Relaxed structures from a DFT study of an O vacancy near the interface of amorphous HfO2 on amorphous InGaZnO4

They can include metastable forms and reference structures, such as a clean host or a free molecule. Learned potentials proposed many of the starting structures, and made any amorphous part.

A periodic cell (Ga20Hf40In20O159Zn20, charge +2), relaxed in r2SCAN:
259
Lattice="11 0 0 0 11 0 0 0 26.3517" pbc="T T T"
O 7.893 1.015 0.065
O 6.072 8.369 0.091
In 1.726 9.296 0.273
O 4.413 5.679 0.442
O 5.227 0.054 0.471
Ga 0.857 4.333 0.731
O 3.462 8.264 0.682
In 9.54 2.125 0.909
O 10.355 5.568 0.905
Zn 5.252 1.986 0.966
O 0.218 7.936 1.156
O 7.629 9.751 1.542
O 7.206 5.42 1.624
Zn 7.006 7.479 1.567
In 4.909 9.555 1.84
In 1.913 1.043 1.915
In 9.705 9.507 1.895
O 0.774 10.273 1.91
O 0.772 2.839 2.01
O 1.847 5.387 1.98
Zn 7.272 0.556 2.097
O 3.694 2.17 2.191
In 3.649 6.613 2.173
O 6.619 2.397 2.341
Ga 8.99 5.5 2.281
O 8.791 7.434 2.33
Ga 0.675 6.783 2.536
O 9.231 0.875 2.714
O 9.231 3.661 2.688
Zn 6.123 4.2 2.676
Zn 2.944 3.796 2.834
O 5.388 7.73 2.767
O 3.291 10.499 2.791
O 2.033 7.828 3.18
O 4.537 4.904 3.433
O 5.921 10.844 3.522
Ga 1.782 9.644 3.586
Zn 4.333 1.001 3.709
O 10.485 5.931 3.695
Zn 8.145 2.401 3.816
In 0.109 3.821 3.823
O 10.257 9.254 3.963
O 1.277 0.59 4.113
O 7.664 5.92 4.411
O 2.032 3.971 4.548
In 10.243 0.313 4.614
In 9.126 7.569 4.578
In 5.835 7.11 4.702
O 3.766 6.828 5.032
Ga 6.883 10.336 4.982
O 6.786 3.054 5.081
O 7.28 8.581 5.105
O 10.259 2.521 5.194
O 8.264 0.556 5.397
O 3.85 1.75 5.432
O 2.376 9.54 5.392
In 3.688 4.767 5.491
Ga 7.244 4.687 5.712
In 2.154 0.595 6.07
Zn 5.528 2.062 6.207
Ga 3.089 8.061 6.161
O 5.699 5.521 6.315
O 6.083 0.057 6.544
O 0.066 10.564 6.49
O 9.86 7.45 6.611
Ga 10.706 2.999 6.905
O 4.779 8.482 6.935
Zn 0.379 8.68 6.942
O 8.483 4.596 7.015
Ga 7.847 0.946 7.213
O 0.242 4.729 7.168
O 1.836 7.433 7.334
O 3.352 4.473 7.521
Ga 9.775 5.856 7.457
O 1.073 1.844 7.58
Zn 5.559 6.887 7.721
Ga 4.956 10.139 7.677
O 3.27 10.863 7.797
O 9.337 2.105 7.887
O 6.637 2.226 7.96
Zn 1.799 5.6 8.009
O 8.518 10.548 8.245
In 10.545 0.339 8.351
O 7.176 7.154 8.716
In 8.059 3.719 8.917
O 0.788 9.598 8.958
Zn 2.074 2.279 9.141
Ga 4.399 4.473 9.068
O 9.499 5.395 9.23
O 4.503 6.331 9.323
In 7.813 8.982 9.282
Ga 2.527 10.108 9.317
O 5.734 10.574 9.338
Zn 5.545 1.599 9.456
O 3.897 2.763 9.573
O 6.204 4.369 9.88
O 3.744 8.866 9.934
O 2.099 5.612 10.006
O 10.26 0.138 10.403
O 2.423 0.554 10.437
Ga 3.061 7.17 10.525
O 9.547 8.196 10.531
In 6.29 6.465 10.588
Ga 0.068 9.302 10.69
O 1.086 2.816 10.752
O 8.508 2.907 10.814
Ga 9.667 6.281 10.781
Ga 5.107 9.732 10.94
O 6.635 8.636 11.039
O 1.492 8.079 11.194
O 5.562 1.566 11.396
Ga 1.477 4.489 11.369
In 8.673 0.908 11.544
Zn 0.845 0.904 11.627
In 3.558 2.004 11.695
O 8.063 6.202 11.718
O 10.8 5.272 11.839
Zn 6.59 3.178 11.87
O 4.454 6.853 11.924
O 3.178 4.069 12.129
O 0.297 9.931 12.483
In 9.731 3.443 12.556
In 8.456 8.273 12.621
O 4.53 9.907 12.669
O 8.303 10.316 12.748
O 10.45 1.505 12.907
Ga 4.217 5.32 12.92
Ga 1.063 8.283 13.039
O 7.738 2.073 13.107
O 2.397 1.151 13.222
O 5.942 4.527 13.154
O 10.34 7.506 13.414
Zn 5.37 8.353 13.444
O 1.938 6.617 13.49
O 0.739 3.839 13.626
Zn 7.473 5.748 13.802
O 7.016 7.588 13.886
Zn 10.042 10.664 13.854
O 9.112 4.706 14.064
Zn 3.218 10.453 14.075
Hf 0.13 5.733 14.215
Hf 1.094 2.063 14.557
O 1.887 8.912 14.647
Hf 7.073 1.048 14.717
O 4.135 5.537 14.765
O 5.258 2.204 14.888
O 4.606 8.33 15.238
Hf 2.935 7.183 15.303
O 8.603 10.847 15.298
O 0.326 0.238 15.372
Hf 5.439 4.15 15.405
O 10.417 2.626 15.64
O 1.554 5.732 15.819
O 5.771 10.843 15.787
O 7.883 2.351 15.936
O 2.386 2.609 15.935
O 7.05 5.178 15.942
O 10.089 5.959 15.974
O 3.037 10.904 15.971
Hf 9.082 4.166 16.189
Hf 9.613 1.021 16.555
Hf 4.364 1.315 16.575
Hf 1.264 9.816 16.713
Hf 5.805 8.998 16.772
O 7.537 8.085 16.899
O 4.663 3.657 17.105
O 2.356 7.914 17.13
O 10.775 8.253 17.098
O 0.012 4.192 17.512
Hf 0.542 6.394 17.46
Hf 1.917 3.402 17.752
O 5.081 7.342 17.775
O 10.506 10.643 17.774
O 5.782 1.368 18.039
O 8.462 4.644 17.983
Hf 6.934 6.14 17.991
Hf 9.062 8.787 18.129
O 9.308 1.973 18.309
O 3.348 2.006 18.357
O 2.202 10.274 18.365
O 5.094 9.819 18.541
O 7.997 10.48 18.462
O 2.148 5.25 18.613
O 0.955 2.184 18.98
Hf 3.521 8.431 19.006
Hf 5.203 3.098 19.137
O 5.937 4.995 19.192
O 8.186 7.192 19.178
Hf 9.983 3.711 19.275
O 10.591 6.026 19.297
Hf 9.694 0.413 19.667
O 1.603 7.789 19.697
Hf 6.301 0.201 19.755
Hf 2.523 0.76 19.803
O 9.981 9.072 19.934
O 6.837 2.383 20.159
O 4.559 1.218 20.433
Hf 1.385 5.82 20.438
O 8.683 4.67 20.504
O 4.216 7.415 20.586
O 3.035 9.849 20.615
O 0.54 0.156 20.668
O 9.696 2.18 20.785
O 4.218 3.829 20.784
O 0.431 4.089 20.828
O 8.111 0.102 20.901
Hf 9.243 6.557 20.916
Hf 0.744 9.107 21.083
O 5.983 9.85 21.443
O 2.296 1.992 21.472
Hf 7.56 3.464 21.685
Hf 4.582 5.676 21.714
O 0.114 7.024 21.747
O 7.941 7.774 21.836
Hf 0.394 2.248 21.893
O 6.51 5.196 22.121
O 2.493 5.901 22.087
Hf 4.145 2.301 22.346
Hf 4.176 9.209 22.276
Hf 7.918 9.72 22.386
O 2.07 8.666 22.617
O 10.091 9.515 22.582
O 4.029 0.185 22.857
O 6.173 2.412 22.884
O 8.932 5.573 22.856
O 5.058 7.351 23.079
O 8.721 2.848 23.246
O 4.133 4.261 23.245
O 0.598 0.798 23.477
Hf 7.245 6.681 23.521
Hf 1.502 6.969 23.529
O 0.419 3.374 23.56
O 8.518 0.062 24.018
O 7.252 8.71 24.094
O 3.28 2.083 24.327
Hf 9.7 4.362 24.344
Hf 10.403 10.39 24.395
O 3.969 9.232 24.513
O 6.126 0.274 24.563
Hf 7.32 1.959 24.574
O 0.061 5.994 24.62
O 2.933 6.339 24.75
O 5.875 5.791 24.83
Hf 4.133 0.207 24.89
O 0.61 8.592 24.922
Hf 1.211 2.027 25.028
Hf 4.011 4.308 25.222
O 8.459 6.322 25.254
Hf 4.59 7.396 25.316
O 8.255 3.557 25.608
O 5.582 3.032 25.717
Hf 7.283 9.993 25.782
O 10.745 3.303 25.948
Hf 10.128 7.228 25.908
O 9.298 9.212 25.926
O 10.808 0.759 25.955
O 2.263 3.666 26.044
O 2.394 0.354 26.138
Zn 6.932 4.862 26.163

A periodic cell (Ga20Hf40In20O159Zn20, charge +2), relaxed in HSE06:
259
Lattice="11 0 0 0 11 0 0 0 26.3517" pbc="T T T"
O 7.857 1.027 0.03
O 6.026 8.407 0.078
In 1.732 9.319 0.212
O 5.201 0.071 0.444
O 4.368 5.721 0.42
Ga 0.91 4.348 0.717
O 3.423 8.27 0.671
In 9.492 2.155 0.802
O 10.428 5.59 0.841
Zn 5.253 2.003 0.956
O 0.187 8.009 1.129
Zn 6.87 7.304 1.426
O 7.666 9.772 1.509
O 7.142 5.294 1.614
In 9.74 9.694 1.737
In 1.927 1.064 1.849
In 4.88 9.538 1.776
O 0.796 10.316 1.861
Zn 7.272 0.566 2.042
O 0.907 2.91 2.043
O 1.822 5.429 2.001
Ga 8.976 5.427 2.043
O 8.722 7.344 2.007
O 3.693 2.161 2.175
In 3.618 6.592 2.171
O 6.631 2.376 2.353
Ga 0.644 6.831 2.478
O 9.292 0.876 2.593
O 9.275 3.652 2.576
O 5.359 7.709 2.739
Zn 6.114 4.151 2.845
O 3.268 10.479 2.773
Zn 2.885 3.746 2.897
O 1.979 7.87 3.158
O 5.875 10.803 3.384
O 4.465 4.853 3.455
Ga 1.754 9.673 3.537
O 10.405 6.007 3.614
Zn 4.305 0.957 3.651
Zn 8.173 2.441 3.783
In 0.084 3.904 3.77
O 10.124 9.272 3.854
O 1.232 0.576 4.101
In 8.923 7.61 4.092
O 7.599 5.998 4.406
In 10.194 0.345 4.539
O 1.949 4.011 4.614
In 5.743 7.169 4.709
Ga 6.859 10.339 4.824
O 3.666 6.809 4.907
O 6.793 3.237 4.984
O 7.277 8.595 5.004
O 10.2 2.613 5.119
O 8.187 0.622 5.211
O 3.776 1.754 5.339
O 2.184 9.51 5.414
In 3.622 4.803 5.521
Ga 7.235 4.82 5.757
In 2.082 0.699 6.049
Zn 5.48 2.121 6.009
Ga 3.02 8.01 6.058
O 5.984 0.035 6.303
O 5.627 5.601 6.261
O 10.929 10.721 6.474
O 4.728 8.437 6.743
Zn 0.673 9.023 6.844
Ga 10.617 2.981 6.867
Ga 7.747 0.911 7.062
O 1.68 7.427 7.191
O 8.239 4.844 7.256
O 0.065 4.712 7.363
Ga 4.88 10.121 7.467
O 1.001 1.896 7.566
O 3.251 4.565 7.553
O 6.429 2.146 7.699
O 9.168 2.123 7.703
Zn 5.566 6.916 7.723
O 3.149 10.742 7.698
Zn 1.7 5.644 8.033
O 8.461 10.533 8.064
Ga 9.655 5.482 8.216
In 10.366 0.404 8.42
O 7.18 7.251 8.726
In 7.59 3.482 8.832
O 0.64 9.597 8.868
O 5.753 10.403 9.037
Zn 1.995 2.282 9.158
O 4.455 6.461 9.247
Ga 4.122 4.565 9.264
In 7.538 9.178 9.291
Ga 2.428 10.069 9.287
O 10.297 6.803 9.371
Zn 5.494 1.385 9.459
O 3.905 2.709 9.544
O 9.191 4.449 9.714
O 6.022 4.499 10.016
O 3.633 8.928 10.029
O 2.33 5.42 10.102
Ga 10.913 8.44 10.131
O 2.157 0.509 10.31
O 7.18 2.073 10.327
O 10.096 0.918 10.379
In 6.271 6.599 10.572
Ga 3.131 7.155 10.558
O 9.245 9.035 10.635
O 1.335 2.759 10.941
Ga 9.592 5.829 10.866
O 1.392 7.91 11.096
O 6.469 8.758 11.1
Ga 4.924 9.854 11.132
O 5.034 0.695 11.284
In 8.359 0.765 11.386
Zn 0.637 0.629 11.565
In 3.369 1.874 11.571
Ga 1.641 4.412 11.62
O 8.09 6.377 11.688
Zn 6.651 3.354 11.757
O 10.851 5.063 11.919
O 4.495 6.737 11.869
O 3.405 3.942 12.191
O 0.235 9.919 12.529
In 8.543 8.516 12.568
In 9.949 3.246 12.803
O 4.247 9.442 12.804
O 8.031 2.301 12.856
Ga 4.387 5.254 12.919
Ga 1.04 8.316 12.973
O 7.939 10.59 12.984
O 10.835 1.496 13.226
O 6.113 4.548 13.169
O 2.669 1.035 13.324
O 10.36 7.462 13.314
O 1.97 6.675 13.458
O 1.056 3.899 13.637
Zn 5.536 8.337 13.565
Zn 7.688 5.846 13.79
O 7.237 7.703 13.881
Zn 10.385 10.693 14.019
O 9.337 4.701 14.096
Hf 0.2 5.765 14.212
Zn 3.281 10.338 14.17
Hf 1.495 2.106 14.525
Hf 7.427 0.956 14.639
O 4.226 5.547 14.741
O 1.83 8.866 14.725
O 5.679 2.265 15.076
Hf 2.974 7.166 15.284
Hf 5.619 4.242 15.432
O 4.697 8.242 15.356
O 8.997 10.895 15.354
O 0.702 0.324 15.527
O 8.472 2.374 15.691
O 7.289 5.212 15.721
O 6.126 10.837 15.736
O 1.621 5.701 15.843
O 2.922 2.674 15.855
O 0.135 2.784 15.959
O 10.18 6.046 15.98
O 3.357 10.772 16.061
Hf 9.156 4.296 16.256
Hf 4.544 1.278 16.545
Hf 10.012 1.175 16.58
Hf 1.303 9.739 16.748
Hf 5.848 9.045 16.815
O 7.51 8.033 16.95
O 2.403 7.876 17.141
O 10.813 8.271 17.154
O 5.338 4.261 17.353
Hf 1.764 3.36 17.511
Hf 0.601 6.426 17.496
O 10.872 4.34 17.668
O 10.493 10.615 17.803
O 5.091 7.416 17.928
O 8.279 4.614 18
O 5.859 1.47 18.051
Hf 9.036 8.746 18.148
Hf 6.741 6.116 18.177
O 9.332 1.977 18.295
O 3.466 2.26 18.262
O 2.255 10.265 18.363
O 5.097 9.928 18.532
O 7.954 10.393 18.545
O 2.097 5.147 18.567
O 1.029 1.997 18.688
Hf 3.542 8.502 19.029
Hf 5.208 3.207 19.169
O 8.124 7.183 19.218
Hf 9.835 3.757 19.327
O 10.581 6.128 19.341
Hf 9.678 0.397 19.642
Hf 2.558 0.841 19.692
O 5.833 5.281 19.712
O 1.657 7.759 19.677
Hf 6.313 0.253 19.756
O 9.982 8.997 19.962
O 6.832 2.499 20.177
O 4.554 1.275 20.375
Hf 1.375 5.763 20.398
O 0.527 0.17 20.617
O 8.644 4.759 20.559
O 2.99 9.914 20.615
O 9.712 2.174 20.75
O 0.417 4.029 20.74
O 4.254 7.593 20.67
O 4.151 3.83 20.792
O 8.107 0.158 20.91
Hf 9.251 6.665 20.932
Hf 0.795 9.123 21.034
O 2.271 1.994 21.39
O 5.983 9.919 21.446
Hf 4.66 5.716 21.595
Hf 7.5 3.558 21.738
O 0.158 7.024 21.749
Hf 0.382 2.224 21.87
O 7.903 7.816 21.862
O 2.54 5.936 21.998
Hf 4.117 2.329 22.315
O 6.501 5.22 22.289
Hf 4.173 9.218 22.25
Hf 7.89 9.765 22.376
O 2.067 8.688 22.602
O 10.075 9.544 22.561
O 4.022 0.218 22.834
O 6.152 2.415 22.878
O 8.95 5.644 22.877
O 5.078 7.396 23.102
O 8.699 2.914 23.232
O 4.144 4.281 23.201
O 0.608 0.814 23.456
O 0.395 3.385 23.529
Hf 1.511 6.97 23.454
Hf 7.247 6.723 23.567
O 8.517 0.127 23.983
O 7.283 8.755 24.113
O 3.258 2.114 24.295
Hf 9.708 4.413 24.337
Hf 10.399 10.41 24.346
O 6.119 0.28 24.537
Hf 7.329 1.946 24.524
O 3.931 9.263 24.508
O 0.07 6.039 24.595
O 2.932 6.326 24.697
Hf 4.124 0.233 24.848
O 5.876 5.836 24.875
O 0.605 8.63 24.896
Hf 1.205 2.06 24.997
Hf 3.992 4.35 25.158
O 8.473 6.324 25.279
Hf 4.55 7.41 25.288
O 8.283 3.536 25.611
O 5.566 3.066 25.712
Hf 7.262 10.012 25.773
O 10.789 0.794 25.926
O 10.773 3.329 25.948
Hf 10.125 7.277 25.883
O 9.307 9.274 25.881
O 2.271 3.684 26.007
O 2.378 0.382 26.105
Zn 6.825 4.72 26.154

A periodic cell (Ga20Hf40In20O159Zn20, charge +1, net moment 1 μB), relaxed in HSE06:
259
Lattice="11 0 0 0 11 0 0 0 26.3517" pbc="T T T"
O 7.871 1.046 0.054
O 6.046 8.409 0.104
In 1.729 9.322 0.236
O 4.376 5.724 0.427
O 5.201 0.078 0.464
Ga 0.901 4.345 0.722
O 3.432 8.276 0.678
In 9.52 2.15 0.843
O 10.423 5.609 0.87
Zn 5.258 2.012 0.982
O 0.188 7.996 1.139
Zn 6.932 7.399 1.515
O 7.67 9.774 1.519
O 7.172 5.354 1.666
In 4.873 9.549 1.798
In 9.722 9.598 1.82
In 1.914 1.054 1.875
O 0.774 10.303 1.885
O 0.858 2.884 2.026
O 1.844 5.408 1.995
Zn 7.286 0.577 2.067
Ga 9.002 5.466 2.125
O 3.681 2.156 2.189
In 3.641 6.595 2.186
O 8.747 7.39 2.202
O 6.627 2.387 2.384
Ga 0.658 6.803 2.479
O 9.284 0.875 2.639
O 9.269 3.659 2.601
O 5.365 7.724 2.773
O 3.253 10.475 2.798
Zn 2.922 3.76 2.898
Zn 6.165 4.173 2.898
O 1.989 7.855 3.149
O 5.877 10.811 3.398
O 4.493 4.863 3.468
O 10.45 5.968 3.641
Ga 1.728 9.658 3.555
Zn 4.297 0.956 3.679
Zn 8.18 2.452 3.828
In 0.098 3.867 3.787
O 10.182 9.261 3.937
O 1.227 0.596 4.114
In 9.016 7.573 4.322
In 10.194 0.355 4.577
O 1.972 4.001 4.6
O 7.655 5.973 4.551
In 5.776 7.146 4.735
Ga 6.853 10.346 4.85
O 3.683 6.804 4.919
O 6.802 3.256 5.026
O 7.279 8.603 5.026
O 8.185 0.632 5.241
O 10.182 2.638 5.168
O 3.775 1.751 5.365
O 2.148 9.489 5.419
In 3.624 4.804 5.542
Ga 7.244 4.788 5.905
In 2.062 0.702 6.072
Zn 5.472 2.136 6.056
Ga 3.005 7.999 6.063
O 5.966 0.055 6.314
O 5.626 5.594 6.304
O 10.949 10.738 6.5
O 4.711 8.447 6.738
Zn 0.613 8.976 6.824
Ga 10.602 3.042 6.918
Ga 7.737 0.937 7.09
O 1.677 7.398 7.198
O 0.021 4.769 7.399
O 8.282 4.843 7.424
Ga 4.856 10.129 7.465
O 0.994 1.937 7.568
O 3.255 4.558 7.564
Ga 9.686 6.064 7.613
O 6.476 2.206 7.709
Zn 5.555 6.949 7.729
O 3.12 10.731 7.702
O 9.19 2.143 7.765
Zn 1.687 5.613 8.088
O 8.466 10.549 8.057
In 10.377 0.39 8.45
O 7.194 7.282 8.682
O 0.614 9.538 8.852
In 7.774 3.427 8.955
O 5.742 10.408 9.018
Zn 1.994 2.301 9.155
Ga 4.175 4.553 9.258
O 4.495 6.451 9.261
O 10.245 6.674 9.322
In 7.534 9.197 9.283
Ga 2.387 10.048 9.289
Zn 5.474 1.384 9.445
O 3.908 2.702 9.528
O 6.082 4.483 10
O 3.616 8.919 10.017
O 2.361 5.428 10.084
Ga 10.887 8.339 10.091
O 2.11 0.514 10.279
O 7.145 1.949 10.309
O 10.072 0.902 10.401
O 9.003 3.962 10.602
In 6.309 6.597 10.553
Ga 3.142 7.147 10.561
O 9.259 9.015 10.6
Ga 9.598 5.693 10.788
O 1.321 2.792 10.927
O 1.38 7.91 11.078
O 6.457 8.772 11.077
Ga 4.899 9.839 11.128
O 4.978 0.668 11.271
In 8.32 0.688 11.399
Zn 0.624 0.625 11.576
In 3.352 1.876 11.562
Ga 1.674 4.438 11.625
O 8.153 6.444 11.606
Zn 6.747 3.357 11.718
O 10.977 5.236 11.904
O 4.524 6.741 11.867
O 3.461 3.949 12.124
In 9.853 3.259 12.483
In 8.58 8.455 12.553
O 0.261 9.95 12.559
O 4.237 9.428 12.808
O 7.923 2.185 12.903
Ga 4.437 5.239 12.895
Ga 1.036 8.332 12.971
O 8.044 10.507 13.015
O 10.761 1.574 13.188
O 6.157 4.54 13.151
O 2.615 1.037 13.304
O 1.994 6.707 13.447
O 10.373 7.496 13.362
Zn 5.53 8.294 13.536
O 1.14 3.925 13.583
Zn 7.736 5.802 13.728
O 7.226 7.64 13.834
O 9.375 4.624 13.991
Zn 10.29 10.729 13.972
Hf 0.212 5.739 14.134
Zn 3.251 10.348 14.149
Hf 1.419 2.137 14.471
Hf 7.414 0.977 14.64
O 4.242 5.529 14.718
O 1.838 8.869 14.736
O 5.647 2.269 15.085
Hf 2.977 7.156 15.268
O 4.709 8.217 15.348
Hf 5.651 4.247 15.411
O 8.962 10.897 15.384
O 0.659 0.325 15.51
O 8.43 2.364 15.725
O 7.332 5.195 15.673
O 6.083 10.838 15.73
O 2.868 2.63 15.844
O 1.634 5.684 15.819
O 0.089 2.798 15.936
O 10.19 6.018 15.916
O 3.332 10.755 16.055
Hf 9.174 4.278 16.201
Hf 4.518 1.268 16.532
Hf 9.995 1.165 16.577
Hf 1.307 9.745 16.72
Hf 5.843 9.044 16.796
O 7.513 8.045 16.946
O 2.397 7.868 17.135
O 10.804 8.264 17.136
O 5.379 4.294 17.344
Hf 0.591 6.414 17.443
Hf 1.757 3.353 17.485
O 10.877 4.342 17.655
O 10.48 10.609 17.814
O 5.095 7.418 17.929
O 5.846 1.475 18.045
O 8.304 4.624 17.968
Hf 9.043 8.756 18.142
Hf 6.746 6.116 18.168
O 9.332 1.978 18.305
O 3.468 2.283 18.258
O 2.253 10.265 18.356
O 2.098 5.15 18.547
O 5.096 9.931 18.525
O 7.956 10.401 18.559
O 1.031 1.985 18.667
Hf 3.541 8.505 19.018
Hf 5.214 3.215 19.153
O 8.128 7.189 19.212
Hf 9.826 3.771 19.306
O 10.588 6.136 19.325
Hf 9.673 0.409 19.646
Hf 6.311 0.256 19.747
Hf 2.555 0.844 19.683
O 5.84 5.292 19.711
O 1.668 7.771 19.69
O 9.985 8.979 19.971
O 6.833 2.505 20.172
O 4.553 1.274 20.372
Hf 1.377 5.767 20.368
O 0.523 0.176 20.618
O 8.642 4.772 20.55
O 2.99 9.922 20.617
O 0.42 4.034 20.725
O 4.26 7.601 20.668
O 9.703 2.192 20.756
O 4.169 3.829 20.792
O 8.106 0.167 20.921
Hf 9.259 6.681 20.916
Hf 0.802 9.126 21.034
O 2.273 1.999 21.387
O 5.987 9.922 21.446
Hf 4.671 5.719 21.59
Hf 7.516 3.554 21.736
O 0.164 7.028 21.746
Hf 0.383 2.237 21.865
O 7.913 7.824 21.868
O 2.546 5.927 21.98
Hf 4.183 9.22 22.247
Hf 4.123 2.329 22.313
O 6.51 5.217 22.29
Hf 7.897 9.774 22.386
O 2.078 8.685 22.604
O 10.072 9.553 22.577
O 4.03 0.221 22.842
O 6.159 2.421 22.883
O 8.955 5.644 22.875
O 5.089 7.39 23.098
O 8.702 2.912 23.247
O 4.149 4.281 23.205
Hf 1.534 6.957 23.436
O 0.605 0.821 23.458
O 0.396 3.39 23.528
Hf 7.254 6.726 23.564
O 8.514 0.125 24.009
O 7.269 8.763 24.119
O 3.26 2.113 24.301
Hf 9.701 4.42 24.341
Hf 10.402 10.418 24.362
O 3.956 9.264 24.51
O 6.121 0.301 24.563
Hf 7.322 1.974 24.552
O 0.094 6.032 24.592
O 2.954 6.332 24.694
Hf 4.127 0.234 24.859
O 5.895 5.844 24.887
O 0.619 8.638 24.903
Hf 1.204 2.068 24.996
Hf 3.998 4.355 25.163
O 8.497 6.347 25.276
Hf 4.572 7.417 25.301
O 8.266 3.571 25.615
O 5.57 3.078 25.734
Hf 7.276 10.022 25.782
O 10.798 0.808 25.931
O 10.761 3.341 25.948
Hf 10.158 7.282 25.862
O 9.312 9.261 25.893
O 2.268 3.692 26.006
O 2.381 0.376 26.121
Zn 6.834 4.765 26.208
